Relaxed structures: P-4m2 Si3Ge(110) [diamond structure (100)] on I-42m Ag2ZnSnS4(001)

1 cell of Si3Ge(110) on 1 of Ag2ZnSnS4(001), with [1-10] along [100]; the film is strained by −0.4% and −0.8% in the plane and +0.6% along its normal. The learned potential PET-MAD placed the film on the substrate, for up to three pairs of terminations. DFT then relaxed up to 6 Å on each side of the interface, with the rest of the substrate held and the rest of the film rigid, and the same atoms of each slab alone.

The interface (Ag8Ge9H4S16Si27Sn4Zn4), relaxed in r2SCAN+rVV10:
72
Lattice="5.4507 0 0 0 5.4507 0 0 0 64" pbc="T T F"
Ag 2.716 0.005 7.693
S 1.13 1.625 8.104
S 4.308 3.839 8.1
Zn 2.724 2.728 9.491
Sn 5.448 0.004 9.55
S 4.025 1.396 10.94
S 1.421 4.066 10.939
Ag 2.725 0 12.581
Ag 0 2.725 12.581
S 1.328 1.328 14.22
S 4.122 4.122 14.22
Zn 0 0 15.619
Sn 2.725 2.725 15.619
S 4.122 1.328 17.017
S 1.328 4.122 17.017
Ag 2.725 0 18.657
Ag 0 2.725 18.657
S 1.397 1.397 20.296
S 4.054 4.054 20.296
Sn 0 0 21.695
Zn 2.725 2.725 21.695
S 4.054 1.397 23.093
S 1.397 4.054 23.093
Ag 2.725 0 24.733
Ag 0 2.725 24.733
S 1.404 1.428 26.407
S 4.429 4.251 26.566
Sn 1.984 3.838 27
Zn 5.237 0.579 27.857
S 3.716 1.782 29.092
S 1.305 4.803 29.393
Si 2.683 0.576 30.552
Ag 5.115 3.195 30.566
Ge 1.308 1.952 32.037
Si 3.982 4.717 32.089
Si 5.381 0.586 33.413
Si 2.61 3.378 33.422
Ge 4.012 1.993 34.791
Si 1.249 4.687 34.833
Si 2.645 0.591 36.167
Si 5.341 3.365 36.205
Ge 1.266 1.977 37.55
Si 3.994 4.702 37.577
Si 5.374 0.58 38.94
Si 2.612 3.372 38.937
Ge 3.991 1.977 40.3
Si 1.268 4.702 40.328
Si 2.649 0.58 41.69
Si 5.338 3.372 41.688
Ge 1.266 1.977 43.051
Si 3.994 4.702 43.079
Si 5.374 0.58 44.441
Si 2.612 3.372 44.439
Ge 3.991 1.977 45.802
Si 1.268 4.702 45.83
Si 2.649 0.58 47.192
Si 5.338 3.372 47.189
Ge 1.266 1.977 48.553
Si 3.994 4.702 48.58
Si 5.358 0.586 49.938
Si 2.632 3.367 49.945
Ge 4.001 1.972 51.325
Si 1.266 4.709 51.306
Si 2.615 0.588 52.693
Si 5.384 3.365 52.692
Si 3.964 4.665 54.017
Ge 1.344 2.046 54.071
H 4.764 0.068 54.925
H 0.491 1.245 55.045
Si 2.715 3.352 55.44
H 3.581 2.483 56.285
H 1.872 4.19 56.336

The strained slab of P-4m2 Si3Ge(110) [diamond structure (100)] alone (Ge9H4Si27), relaxed in r2SCAN+rVV10:
40
Lattice="5.4507 0 0 0 5.4507 0 0 0 40.32" pbc="T T F"
Si 3.487 1.285 7.428
Ge 1.642 1.592 8.842
Si 3.669 5.032 8.941
Si 5.417 0.522 10.217
Si 2.579 3.364 10.207
Ge 4.06 2.007 11.556
Si 1.248 4.641 11.665
Si 2.675 0.584 12.951
Si 5.351 3.342 13.042
Ge 1.286 1.962 14.359
Si 4.014 4.687 14.387
Si 5.394 0.565 15.749
Si 2.632 3.357 15.747
Ge 4.011 1.962 17.11
Si 1.288 4.687 17.138
Si 2.669 0.565 18.5
Si 5.357 3.357 18.498
Ge 1.286 1.962 19.861
Si 4.014 4.687 19.889
Si 2.632 3.357 21.248
Si 5.394 0.565 21.251
Ge 4.011 1.962 22.612
Si 1.288 4.687 22.639
Si 2.669 0.565 24.002
Si 5.357 3.357 23.999
Ge 1.286 1.962 25.363
Si 4.014 4.687 25.39
Si 5.378 0.571 26.747
Si 2.652 3.352 26.755
Ge 4.021 1.957 28.135
Si 1.286 4.694 28.116
Si 2.635 0.573 29.503
Si 5.404 3.35 29.502
Si 3.984 4.649 30.826
Ge 1.364 2.031 30.88
H 4.784 0.053 31.734
H 0.51 1.23 31.855
Si 2.735 3.337 32.249
H 3.601 2.468 33.095
H 1.892 4.175 33.145
